Relaxed structures from a DFT study of B on S's site in free-standing monolayer 1T-SnS2

They can include metastable forms and reference structures, such as a clean host or a free molecule. Learned potentials proposed many of the starting structures, and made any amorphous part.

A slab (BS71Sn36, net moment 1 μB), relaxed in r2SCAN+rVV10:
108
Lattice="21.931 0 0 -10.9655 18.9928 0 0 0 19" pbc="T T F"
S 19.66 0.801 7.599
S 1.938 1.079 8.139
S 0.078 4.308 8.133
S 3.889 4.356 8.078
S 5.59 1.079 8.263
S 7.408 4.248 8.316
S 18.222 4.243 8.307
S -1.845 7.396 8.313
S 1.902 7.469 8.26
S 5.555 7.458 8.315
S 10.957 16.823 8.313
S -7.313 16.864 8.318
S 12.785 1.049 8.424
S 16.365 1.011 8.419
S 9.168 1.066 8.377
S 11.005 4.232 8.396
S 14.616 4.205 8.399
S 9.195 7.419 8.376
S 12.808 7.397 8.395
S 16.444 7.403 8.365
S -3.656 10.549 8.376
S 0.007 10.567 8.36
S 3.68 10.574 8.376
S 7.34 10.581 8.397
S 10.982 10.56 8.397
S 14.63 10.558 8.388
S -5.487 13.72 8.379
S -1.821 13.722 8.391
S 1.817 13.72 8.413
S 5.474 13.714 8.425
S 9.122 13.721 8.402
S 12.805 13.706 8.37
S 7.231 16.832 8.422
S -3.64 16.882 8.363
S -0.004 16.873 8.413
S 3.625 16.865 8.446
B 20.625 1.355 8.887
Sn 2.058 3.299 9.285
Sn 3.711 0.052 9.678
Sn 5.571 3.193 9.715
Sn -1.913 3.318 9.719
Sn 0.073 6.356 9.673
Sn 3.723 6.394 9.713
Sn 11.05 18.839 9.727
Sn 7.336 0.012 9.81
Sn 9.172 3.18 9.845
Sn -3.664 6.356 9.795
Sn 7.358 6.359 9.809
Sn -5.474 9.505 9.848
Sn -1.809 9.496 9.815
Sn 1.85 9.514 9.807
Sn 5.512 9.519 9.845
Sn -9.121 15.808 9.801
Sn -5.475 15.845 9.819
Sn 10.954 0 9.881
Sn 16.408 3.14 9.864
Sn 12.789 3.165 9.886
Sn 10.992 6.345 9.865
Sn 14.631 6.333 9.861
Sn 9.163 9.513 9.865
Sn 12.81 9.506 9.865
Sn -7.299 12.665 9.85
Sn -3.65 12.666 9.851
Sn -0.003 12.659 9.859
Sn 3.649 12.653 9.88
Sn 7.307 12.658 9.888
Sn 10.972 12.669 9.865
Sn -1.832 15.827 9.86
Sn 1.805 15.815 9.896
Sn 5.439 15.788 9.917
Sn 9.095 15.804 9.868
Sn 7.178 18.917 9.914
Sn 3.599 18.975 9.915
S 3.592 2.215 11.059
S 1.885 5.17 11.057
S -1.74 5.251 11.225
S 5.481 5.276 11.199
S 0.036 8.399 11.238
S -9.117 18.027 11.231
S -5.503 17.991 11.242
S 7.291 2.137 11.267
S 10.952 2.127 11.347
S 18.247 2.087 11.268
S 9.155 5.29 11.31
S 12.806 5.285 11.34
S 16.5 5.271 11.3
S -3.622 8.419 11.29
S 3.667 8.412 11.265
S 7.33 8.449 11.31
S 10.986 8.453 11.333
S 14.648 8.454 11.326
S -5.478 11.609 11.322
S -1.817 11.583 11.313
S 1.815 11.574 11.323
S 5.489 11.587 11.348
S 9.152 11.613 11.342
S 12.818 11.623 11.328
S -7.313 14.812 11.295
S -3.67 14.793 11.315
S -0.025 14.758 11.345
S 10.986 14.819 11.306
S -1.862 17.944 11.325
S 9.1 17.923 11.273
S 14.596 2.12 11.362
S 3.626 14.748 11.377
S 7.304 14.745 11.365
S 1.792 17.926 11.376
S 5.417 17.9 11.401

A slab (BS71Sn36, net moment 1 μB), relaxed in r2SCAN+rVV10:
108
Lattice="21.931 0 0 -10.9655 18.9928 0 0 0 19" pbc="T T F"
S 0.003 4.36 7.85
S 3.676 4.237 8.002
S 18.257 4.235 7.996
S -1.858 7.441 7.986
S 1.86 7.441 7.988
S 5.495 7.396 8.038
S 16.437 7.396 8.034
S -3.669 10.578 8.041
S 0 10.584 8.024
S 3.669 10.577 8.043
S 1.811 0.994 8.07
S 5.473 1.049 8.072
S 16.457 1.048 8.067
S 20.12 0.989 8.065
S 9.134 1.057 8.067
S 12.796 1.056 8.065
S 7.305 4.217 8.059
S 10.965 4.219 8.063
S 14.625 4.217 8.054
S 9.14 7.385 8.062
S 12.791 7.385 8.06
S 7.317 10.555 8.067
S 10.965 10.553 8.083
S 14.614 10.556 8.066
S -5.494 13.729 8.079
S -1.834 13.735 8.055
S 1.833 13.734 8.055
S 5.494 13.728 8.078
S 9.148 13.718 8.116
S 12.783 13.719 8.117
S -7.339 16.871 8.124
S -3.666 16.886 8.072
S -0.001 16.892 8.062
S 3.665 16.885 8.07
S 7.339 16.869 8.121
S 10.966 16.906 8.232
Sn -1.815 3.226 9.368
Sn 1.818 3.229 9.375
Sn 0 6.366 9.39
Sn 7.304 0.004 9.536
Sn 10.965 0.005 9.531
Sn 14.627 0.004 9.532
Sn 5.473 3.161 9.525
Sn 9.135 3.165 9.529
Sn 12.797 3.165 9.527
Sn 16.459 3.161 9.519
Sn 7.306 6.328 9.519
Sn 10.966 6.326 9.528
Sn 14.626 6.327 9.514
Sn -3.649 6.351 9.476
Sn 3.651 6.352 9.481
Sn -5.478 9.497 9.513
Sn -1.828 9.518 9.483
Sn 1.828 9.518 9.485
Sn 5.479 9.498 9.516
Sn 9.137 9.486 9.538
Sn 12.795 9.486 9.536
Sn -3.656 12.672 9.524
Sn 0 12.676 9.509
Sn 3.656 12.672 9.524
Sn -1.829 15.837 9.528
Sn 1.828 15.837 9.527
Sn 3.632 0.02 9.556
Sn 18.297 0.019 9.551
Sn -7.301 12.646 9.55
Sn 7.301 12.645 9.551
Sn 10.966 12.641 9.579
Sn -9.113 15.781 9.632
Sn -5.483 15.835 9.556
Sn 5.482 15.834 9.554
Sn 9.113 15.781 9.631
Sn 10.963 18.812 9.861
B 0.003 2.006 10.185
S -1.793 5.295 10.895
S 1.794 5.298 10.899
S -0.001 8.44 10.92
S 3.615 2.146 10.969
S 7.303 2.12 10.997
S 10.967 2.115 10.995
S 14.63 2.12 10.993
S 18.318 2.145 10.963
S 5.459 5.284 10.967
S 9.132 5.276 10.991
S 12.801 5.275 10.989
S 16.474 5.283 10.962
S -3.643 8.441 10.96
S 3.643 8.442 10.963
S 7.299 8.432 10.989
S 10.966 8.429 11
S 14.633 8.432 10.986
S -5.467 11.59 10.997
S -1.823 11.61 10.973
S 1.823 11.61 10.974
S 5.467 11.591 10.999
S 9.127 11.581 11.021
S 12.805 11.581 11.02
S -7.275 14.724 11.048
S 7.274 14.724 11.047
S -3.647 14.774 11.003
S 0 14.777 10.988
S 3.647 14.775 11.002
S -1.827 17.944 10.997
S 1.828 17.944 10.995
S -5.481 17.952 11.01
S 5.481 17.952 11.006
S 10.965 14.728 11.078
S -9.031 17.844 11.15
S 9.028 17.844 11.148

A slab (BS71Sn36, net moment 1 μB), relaxed in r2SCAN+rVV10:
108
Lattice="21.931 0 0 -10.9655 18.9928 0 0 0 19" pbc="T T F"
S 19.658 1.054 7.669
S 3.668 1.059 7.796
S 0.178 3.978 7.913
S 7.214 16.806 7.934
S 11.018 16.893 7.871
S 16.248 1.091 8.013
S 5.681 1.418 7.98
S 9.139 13.725 8.044
S 9.097 1.11 8.132
S 12.715 1.082 8.101
S 14.586 4.243 8.116
S 18.286 4.182 8.126
S -1.831 7.331 8.09
S 16.451 7.377 8.133
S -3.642 10.5 8.124
S 0.017 10.506 8.126
S -5.473 13.672 8.126
S -1.834 13.695 8.118
S 1.804 13.691 8.112
S 5.455 13.679 8.087
S 12.804 13.727 8.108
S -3.679 16.884 8.141
S -0.036 16.874 8.112
S 3.585 16.864 8.061
S 10.961 4.264 8.168
S 1.928 7.334 8.205
S 9.156 7.434 8.228
S 12.783 7.414 8.172
S 3.659 10.502 8.18
S 7.319 10.553 8.176
S 10.972 10.556 8.151
S 14.62 10.551 8.152
S -7.268 16.814 8.207
S 7.361 4.343 8.258
S 5.507 7.392 8.287
S 3.618 4.216 8.471
Sn 21.7 0.228 8.904
B 0.202 2.609 9.158
Sn 7.175 18.966 9.308
Sn 9.125 15.904 9.38
Sn 0.011 6.21 9.528
Sn 5.441 15.806 9.494
Sn 12.76 15.849 9.541
Sn 3.588 18.982 9.54
Sn 10.961 -0.001 9.586
Sn 19.94 3.031 9.633
Sn 12.784 3.179 9.601
Sn 16.384 3.158 9.554
Sn 14.626 6.343 9.62
Sn 18.284 6.302 9.585
Sn -1.808 9.434 9.576
Sn -5.473 9.479 9.605
Sn 1.817 9.465 9.637
Sn 12.802 9.521 9.634
Sn -3.64 12.604 9.596
Sn -0.002 12.624 9.587
Sn 3.64 12.645 9.599
Sn 7.316 12.709 9.57
Sn 10.963 12.698 9.558
Sn 14.616 12.66 9.616
Sn -5.47 15.729 9.601
Sn -1.821 15.791 9.579
Sn 1.808 15.803 9.56
Sn -3.58 18.969 9.611
Sn 9.187 3.216 9.653
Sn 10.992 6.374 9.672
Sn 5.503 9.542 9.683
Sn 9.163 9.551 9.661
Sn 5.613 3.293 9.783
Sn 3.704 6.395 9.802
Sn 7.373 6.416 9.763
Sn -7.35 18.809 9.925
Sn 2.1 3.205 10.202
S 9.212 18.155 10.669
S 7.348 14.884 10.95
S 5.48 17.921 10.924
S -9.358 18.049 10.93
S 18.145 1.981 10.997
S 14.587 2.097 11.04
S -1.822 5.183 11.022
S -0.009 8.359 11.037
S -0.005 14.755 11.046
S 3.649 14.786 11.024
S 10.906 14.892 10.953
S 1.815 17.912 11.038
S 7.399 2.088 11.113
S 10.977 2.106 11.081
S 16.461 5.239 11.054
S 12.809 5.271 11.098
S -3.64 8.407 11.053
S 10.993 8.492 11.13
S 14.635 8.461 11.09
S -5.481 11.592 11.073
S -1.811 11.552 11.054
S 1.808 11.587 11.078
S 5.508 11.672 11.091
S 9.147 11.693 11.067
S 12.78 11.652 11.075
S -7.341 14.79 11.077
S -3.641 14.753 11.065
S -5.398 17.92 11.09
S -1.821 17.908 11.07
S 9.204 5.294 11.174
S 3.67 8.514 11.183
S 7.346 8.54 11.181
S 3.927 1.988 11.331
S 5.553 5.327 11.279
S 1.832 5.374 11.312

A slab (BS71Sn36, charge +1), relaxed in r2SCAN+rVV10:
108
Lattice="21.931 0 0 -10.9655 18.9928 0 0 0 19" pbc="T T F"
S 19.655 1.05 7.676
S 3.722 1.05 7.764
S 11.015 16.944 7.85
S 0.184 3.982 7.941
S 7.209 16.819 7.92
S 16.247 1.089 8.003
S 5.721 1.43 7.97
S 9.144 13.731 8.015
S 3.583 16.87 8.045
S 9.112 1.106 8.119
S 12.713 1.073 8.089
S 18.292 4.181 8.125
S 14.587 4.251 8.102
S -1.802 7.296 8.09
S 12.788 7.409 8.148
S 16.446 7.369 8.113
S -3.639 10.498 8.103
S 0.016 10.498 8.11
S 7.318 10.557 8.147
S 10.97 10.564 8.119
S 14.621 10.557 8.123
S -5.464 13.664 8.102
S -1.836 13.684 8.099
S 1.806 13.68 8.093
S 5.445 13.67 8.065
S 12.794 13.729 8.075
S -3.677 16.884 8.119
S -0.037 16.883 8.096
S 10.96 4.265 8.153
S 1.896 7.294 8.201
S 9.149 7.431 8.206
S 3.654 10.5 8.156
S -7.272 16.81 8.175
S 7.357 4.352 8.251
S 5.509 7.383 8.266
S 3.614 4.2 8.473
Sn 21.684 0.235 8.924
B 0.201 2.587 9.184
Sn 7.165 18.969 9.306
Sn 9.121 15.91 9.356
Sn 16.378 3.159 9.545
Sn 0.013 6.191 9.532
Sn 7.315 12.711 9.539
Sn 10.963 12.701 9.523
Sn 1.805 15.803 9.541
Sn 5.437 15.805 9.475
Sn 12.759 15.854 9.506
Sn 3.584 18.983 9.526
Sn 10.959 0.001 9.573
Sn 19.935 3.031 9.646
Sn 9.189 3.218 9.643
Sn 12.782 3.18 9.587
Sn 14.621 6.345 9.598
Sn 18.277 6.301 9.57
Sn -1.806 9.428 9.561
Sn -5.476 9.481 9.578
Sn 1.815 9.457 9.62
Sn 12.801 9.525 9.603
Sn 9.164 9.554 9.63
Sn -3.639 12.601 9.573
Sn -0.003 12.621 9.567
Sn 3.637 12.641 9.574
Sn 14.615 12.666 9.585
Sn -5.468 15.729 9.573
Sn -1.822 15.789 9.558
Sn -3.576 18.971 9.592
Sn 7.377 6.417 9.744
Sn 10.991 6.377 9.65
Sn 5.504 9.54 9.655
Sn 5.62 3.293 9.787
Sn 3.709 6.387 9.784
Sn -7.342 18.812 9.891
Sn 2.102 3.196 10.219
S 9.202 18.16 10.668
S 7.347 14.877 10.924
S 10.909 14.894 10.917
S 5.477 17.924 10.91
S -9.367 18.081 10.884
S 18.133 1.983 10.998
S 14.582 2.094 11.027
S -1.809 5.201 11.016
S 16.449 5.25 11.038
S -0.009 8.341 11.023
S -3.643 8.404 11.032
S -5.477 11.6 11.044
S -1.817 11.556 11.032
S 9.151 11.704 11.033
S 12.777 11.663 11.041
S -3.642 14.742 11.04
S -0.007 14.749 11.025
S -7.343 14.794 11.047
S 3.647 14.774 11.001
S 1.809 17.917 11.021
S 7.409 2.086 11.106
S 10.98 2.101 11.067
S 12.813 5.283 11.077
S 10.993 8.499 11.101
S 14.634 8.457 11.062
S 1.814 11.591 11.054
S 5.501 11.677 11.059
S -5.405 17.922 11.064
S -1.818 17.912 11.051
S 9.203 5.307 11.157
S 3.669 8.506 11.158
S 7.348 8.535 11.153
S 3.939 1.979 11.324
S 5.561 5.338 11.267
S 1.817 5.383 11.298

A slab (BS71Sn36, net moment 1 μB), relaxed in HSE06:
108
Lattice="21.9573 0 0 -10.9787 19.0156 0 0 0 19" pbc="T T F"
S 19.689 0.788 7.64
S 3.926 4.374 8.106
S 1.95 1.098 8.178
S 0.1 4.312 8.159
S 5.607 1.089 8.307
S 18.247 4.254 8.316
S -1.841 7.405 8.335
S 1.921 7.48 8.288
S 10.981 16.842 8.339
S 16.368 1.022 8.413
S 9.178 1.074 8.417
S 12.794 1.055 8.441
S 11.018 4.241 8.435
S 14.634 4.214 8.418
S 7.428 4.256 8.366
S 9.213 7.428 8.421
S 12.826 7.408 8.43
S 16.469 7.414 8.388
S 5.575 7.469 8.357
S -3.655 10.561 8.402
S 0.011 10.577 8.381
S 3.692 10.58 8.4
S 7.357 10.588 8.428
S 11.002 10.57 8.431
S 14.651 10.572 8.418
S -5.491 13.742 8.412
S -1.823 13.74 8.415
S 1.818 13.733 8.424
S 5.484 13.721 8.435
S 9.141 13.733 8.423
S 12.828 13.724 8.401
S 7.243 16.829 8.418
S -7.317 16.887 8.357
S -3.645 16.907 8.4
S -0.009 16.894 8.433
S 3.625 16.882 8.445
B 20.67 1.362 8.916
Sn 2.088 3.319 9.279
Sn 3.719 0.062 9.697
Sn 5.59 3.201 9.749
Sn 20.03 3.321 9.72
Sn 0.084 6.362 9.677
Sn 3.739 6.409 9.737
Sn 7.349 0.014 9.838
Sn -3.662 6.364 9.798
Sn 7.377 6.37 9.845
Sn -1.805 9.507 9.822
Sn 1.858 9.526 9.817
Sn -9.127 15.826 9.819
Sn -5.478 15.867 9.841
Sn 11.053 18.846 9.755
Sn 10.971 0 9.891
Sn 16.426 3.14 9.857
Sn 9.19 3.185 9.878
Sn 12.808 3.169 9.896
Sn 14.656 6.341 9.873
Sn 11.013 6.354 9.892
Sn -5.474 9.517 9.858
Sn 5.525 9.533 9.864
Sn 9.182 9.526 9.889
Sn 12.833 9.519 9.884
Sn -7.302 12.681 9.867
Sn -3.65 12.682 9.863
Sn 0 12.674 9.862
Sn 3.656 12.668 9.878
Sn 7.319 12.673 9.892
Sn 10.992 12.685 9.879
Sn -1.832 15.847 9.872
Sn 1.808 15.833 9.887
Sn 5.447 15.805 9.899
Sn 9.103 15.817 9.867
Sn 7.19 18.939 9.872
Sn 3.605 18.997 9.899
S 1.901 5.174 11.049
S 3.597 2.233 11.06
S 18.262 2.083 11.237
S -1.737 5.247 11.21
S 5.494 5.288 11.215
S 0.04 8.408 11.229
S -9.131 18.052 11.235
S 7.31 2.14 11.286
S 14.618 2.116 11.344
S 9.178 5.298 11.328
S 12.834 5.289 11.341
S 16.53 5.27 11.285
S -3.618 8.427 11.282
S 3.677 8.431 11.27
S 7.345 8.467 11.322
S 11.01 8.467 11.342
S 14.676 8.464 11.324
S -5.478 11.622 11.32
S -1.812 11.595 11.305
S 1.821 11.591 11.311
S 5.499 11.606 11.34
S 9.166 11.632 11.34
S 12.84 11.639 11.33
S -7.317 14.83 11.299
S -3.669 14.811 11.315
S -0.016 14.776 11.332
S 7.308 14.763 11.346
S 10.997 14.84 11.299
S 9.101 17.935 11.254
S -5.508 18.014 11.25
S -1.856 17.963 11.328
S 10.976 2.128 11.351
S 3.634 14.77 11.351
S 1.805 17.944 11.356
S 5.426 17.921 11.36

A slab (BS71Sn36, charge -1), relaxed in r2SCAN+rVV10:
108
Lattice="21.931 0 0 -10.9655 18.9928 0 0 0 19" pbc="T T F"
S 2.005 0.702 7.791
S 3.583 4.178 7.846
S -0.216 4.55 7.794
S 5.58 0.996 7.956
S 7.283 4.198 8.001
S 5.449 7.375 8.002
S 1.825 7.499 7.956
S 9.193 1.042 8.056
S 12.847 1.07 8.114
S 20.295 1.167 8.086
S 10.963 4.219 8.09
S 9.124 7.379 8.07
S 12.782 7.386 8.138
S -1.944 7.499 8.108
S 10.958 10.546 8.141
S 14.608 10.547 8.149
S -3.677 10.588 8.137
S -0.015 10.606 8.077
S 3.672 10.607 8.057
S 7.307 10.552 8.093
S -5.464 13.683 8.139
S -1.814 13.726 8.112
S 1.859 13.751 8.094
S 5.524 13.758 8.117
S -7.273 16.725 8.113
S -3.617 16.843 8.079
S 0.045 16.893 8.093
S 3.712 16.915 8.113
S 16.524 1.123 8.172
S 14.639 4.242 8.171
S 16.415 7.404 8.169
S 9.166 13.725 8.176
S 12.791 13.684 8.175
S 7.408 16.914 8.174
S 18.318 4.248 8.314
S 11.01 16.91 8.321
Sn 1.543 2.996 8.958
B -0.459 1.848 9.394
Sn 5.361 3.114 9.39
Sn 3.549 6.251 9.39
Sn 0.001 6.384 9.384
Sn -7.262 18.966 9.384
Sn 9.088 3.153 9.51
Sn 7.243 6.292 9.469
Sn 1.837 9.522 9.498
Sn 5.447 9.46 9.511
Sn -3.628 18.989 9.499
Sn 11.001 0.012 9.555
Sn 14.69 0.026 9.591
Sn 18.432 0.091 9.601
Sn 12.778 3.172 9.584
Sn 10.924 6.318 9.561
Sn 14.593 6.342 9.638
Sn -5.497 9.522 9.62
Sn -1.83 9.539 9.58
Sn 9.106 9.468 9.563
Sn 12.769 9.483 9.612
Sn -7.296 12.639 9.623
Sn 7.308 12.647 9.588
Sn 10.961 12.634 9.643
Sn -3.643 12.67 9.601
Sn 0.026 12.685 9.557
Sn 3.683 12.688 9.556
Sn -5.447 15.805 9.584
Sn -1.795 15.839 9.557
Sn 1.872 15.854 9.564
Sn 5.54 15.876 9.593
Sn 16.44 3.195 9.691
Sn -3.693 6.423 9.665
Sn -9.078 15.751 9.673
Sn 9.16 15.809 9.696
Sn -1.891 3.445 9.976
Sn -10.759 18.803 9.984
S 3.469 2.086 10.744
S 1.714 5.127 10.745
S 7.231 2.118 10.928
S 5.378 5.215 10.868
S 3.621 8.368 10.929
S 10.924 2.119 11.013
S 9.063 5.257 10.976
S 7.256 8.386 10.977
S 10.917 8.413 11.045
S 0.032 8.452 10.954
S 1.852 11.618 11.003
S 5.468 11.567 11.015
S 0.035 14.792 11.025
S 3.688 14.795 11.032
S -5.456 17.961 10.956
S -1.805 17.954 11.004
S 1.863 17.957 11.031
S 5.558 17.983 11.041
S 14.581 2.126 11.084
S 12.736 5.276 11.059
S 16.409 5.33 11.136
S -3.684 8.526 11.102
S 14.59 8.455 11.088
S -5.474 11.612 11.091
S -1.798 11.634 11.051
S 9.109 11.558 11.063
S 12.79 11.573 11.091
S -7.251 14.706 11.107
S 7.304 14.731 11.087
S 10.992 14.713 11.142
S -3.616 14.784 11.053
S 18.198 2.123 11.204
S -1.816 5.578 11.187
S -8.871 17.8 11.192
S 9.108 17.867 11.209

A slab (BS71Sn36, charge -1), relaxed in r2SCAN+rVV10:
108
Lattice="21.931 0 0 -10.9655 18.9928 0 0 0 19" pbc="T T F"
S 1.915 1.005 7.983
S 20.014 1.002 7.982
S 0.002 4.322 7.982
S 0 10.562 8.047
S -1.829 13.717 8.047
S 1.828 13.717 8.048
S -3.648 16.878 8.048
S 0 16.883 8.047
S 3.647 16.878 8.048
S 5.516 1.06 8.057
S 9.145 1.056 8.056
S 12.785 1.056 8.056
S 16.414 1.06 8.057
S 3.646 4.216 8.104
S 7.307 4.224 8.076
S 10.965 4.224 8.066
S 14.624 4.224 8.076
S 18.285 4.216 8.103
S -1.849 7.413 8.056
S 1.849 7.414 8.056
S 5.484 7.383 8.077
S 9.137 7.387 8.074
S 12.794 7.387 8.074
S 16.447 7.383 8.077
S -3.661 10.559 8.058
S 3.66 10.559 8.058
S 7.313 10.551 8.07
S 10.965 10.554 8.077
S 14.618 10.551 8.069
S -5.48 13.71 8.06
S 5.48 13.71 8.06
S 9.142 13.719 8.081
S 12.789 13.719 8.081
S 7.298 16.849 8.06
S -7.299 16.85 8.06
S 10.965 16.892 8.109
Sn 3.638 0.011 9.494
Sn 7.308 0 9.519
Sn 10.965 0.001 9.518
Sn 14.622 -0.001 9.519
Sn 18.293 0.01 9.493
Sn 9.138 3.163 9.53
Sn 12.792 3.162 9.53
Sn 0 6.311 9.491
Sn 7.305 6.329 9.544
Sn 10.965 6.331 9.537
Sn 14.626 6.329 9.543
Sn -5.48 9.499 9.532
Sn -1.826 9.495 9.519
Sn 1.826 9.495 9.519
Sn 5.48 9.499 9.533
Sn 9.138 9.497 9.539
Sn 12.793 9.497 9.539
Sn -7.308 12.664 9.534
Sn -3.655 12.662 9.52
Sn 0 12.661 9.509
Sn 3.655 12.662 9.52
Sn 7.307 12.664 9.535
Sn 10.965 12.669 9.549
Sn -5.483 15.83 9.522
Sn -1.829 15.828 9.509
Sn 1.828 15.828 9.509
Sn 5.482 15.83 9.522
Sn 1.837 3.172 9.558
Sn 5.483 3.153 9.554
Sn 16.446 3.152 9.553
Sn 20.092 3.17 9.558
Sn -3.644 6.339 9.554
Sn 3.644 6.339 9.555
Sn -9.126 15.833 9.56
Sn 9.125 15.834 9.56
Sn 10.965 18.982 9.561
B 0 2.111 10.311
S 3.719 2.082 11.016
S 7.338 2.11 11.001
S 10.965 2.109 10.992
S 14.593 2.109 11.001
S 18.212 2.082 11.016
S -1.833 5.345 11.014
S 1.833 5.346 11.015
S 5.491 5.281 11.012
S 9.143 5.276 11.001
S 12.788 5.276 11
S 16.44 5.281 11.011
S 0 8.447 10.97
S 7.313 8.445 11.003
S 10.966 8.44 11.004
S 14.618 8.446 11.002
S -3.667 8.466 11.001
S 3.667 8.467 11.002
S -5.481 11.608 10.995
S -1.826 11.613 10.982
S 1.825 11.613 10.982
S 5.48 11.608 10.996
S 9.135 11.601 11.005
S 12.796 11.602 11.005
S -7.295 14.75 11.005
S 7.294 14.75 11.005
S -3.648 14.771 10.983
S 0 14.773 10.975
S 3.648 14.771 10.983
S 10.965 14.763 11.017
S -9.082 17.9 11.018
S -5.478 17.936 10.972
S -1.823 17.934 10.981
S 1.823 17.934 10.981
S 5.477 17.936 10.972
S 9.08 17.899 11.018

A slab (BS71Sn36, charge -1, net moment 2 μB), relaxed in r2SCAN+rVV10:
108
Lattice="21.931 0 0 -10.9655 18.9928 0 0 0 19" pbc="T T F"
S 0 4.349 7.886
S 1.894 0.994 8.023
S 20.037 0.994 8.034
S -1.853 7.431 8.03
S 1.851 7.432 8.027
S 5.499 1.045 8.097
S 16.434 1.046 8.105
S 9.141 1.056 8.1
S 12.791 1.056 8.102
S 3.64 4.212 8.071
S 7.299 4.215 8.099
S 10.967 4.219 8.103
S 14.634 4.215 8.106
S 18.295 4.21 8.086
S 5.486 7.385 8.079
S 9.139 7.385 8.101
S 12.794 7.385 8.104
S 16.444 7.385 8.086
S -3.667 10.57 8.077
S -0.001 10.577 8.055
S 3.667 10.57 8.073
S 7.317 10.556 8.101
S 10.966 10.558 8.119
S 14.615 10.556 8.105
S -5.487 13.72 8.104
S -1.831 13.727 8.083
S 1.831 13.727 8.082
S 5.488 13.721 8.102
S 9.149 13.731 8.141
S 12.784 13.73 8.141
S -7.311 16.86 8.122
S -3.654 16.88 8.097
S 0 16.889 8.091
S 3.654 16.881 8.098
S 7.311 16.862 8.125
S 10.966 16.937 8.222
Sn 1.734 3.153 9.44
Sn 0 6.337 9.443
Sn -1.734 3.155 9.465
Sn -3.632 6.324 9.533
Sn 3.631 6.322 9.524
Sn -1.826 9.503 9.519
Sn 1.827 9.503 9.516
Sn 5.476 9.491 9.547
Sn 0 12.668 9.536
Sn 3.631 0.013 9.563
Sn 7.303 0.004 9.566
Sn 10.966 0.005 9.563
Sn 14.629 0.004 9.57
Sn 18.302 0.014 9.573
Sn 5.446 3.152 9.563
Sn 9.127 3.163 9.565
Sn 12.803 3.163 9.568
Sn 16.484 3.152 9.573
Sn 7.297 6.322 9.556
Sn 10.965 6.326 9.566
Sn 14.633 6.323 9.563
Sn -5.476 9.492 9.553
Sn 9.137 9.493 9.571
Sn 12.794 9.493 9.573
Sn -7.307 12.661 9.58
Sn -3.657 12.667 9.554
Sn 3.658 12.667 9.551
Sn 7.307 12.662 9.577
Sn 10.965 12.668 9.604
Sn -9.13 15.837 9.636
Sn -5.488 15.836 9.576
Sn -1.83 15.834 9.554
Sn 1.83 15.834 9.554
Sn 5.488 15.836 9.577
Sn 9.129 15.839 9.637
Sn 0.002 0.027 9.725
B -0.005 2.083 10.648
S 1.794 5.299 10.949
S 3.628 2.118 11.009
S 7.305 2.119 11.031
S 10.963 2.115 11.03
S 14.621 2.119 11.036
S 18.294 2.116 11.023
S -1.795 5.311 10.958
S 5.462 5.281 11.009
S 9.132 5.277 11.027
S 12.796 5.277 11.03
S 16.467 5.282 11.017
S -3.646 8.444 10.999
S 0.002 8.442 10.957
S 3.646 8.44 10.994
S 7.301 8.435 11.021
S 10.965 8.433 11.036
S 14.628 8.437 11.027
S -5.471 11.594 11.028
S -1.823 11.607 11.001
S 1.825 11.606 10.999
S 5.471 11.592 11.024
S 9.13 11.59 11.047
S 12.8 11.591 11.049
S -3.646 14.77 11.026
S 0 14.772 11.013
S 3.646 14.769 11.025
S -5.472 17.944 11.029
S -1.823 17.94 11.025
S 1.823 17.939 11.027
S 5.472 17.941 11.033
S -7.285 14.739 11.06
S 7.285 14.737 11.06
S 10.966 14.751 11.088
S -9.046 17.883 11.109
S 9.05 17.881 11.114
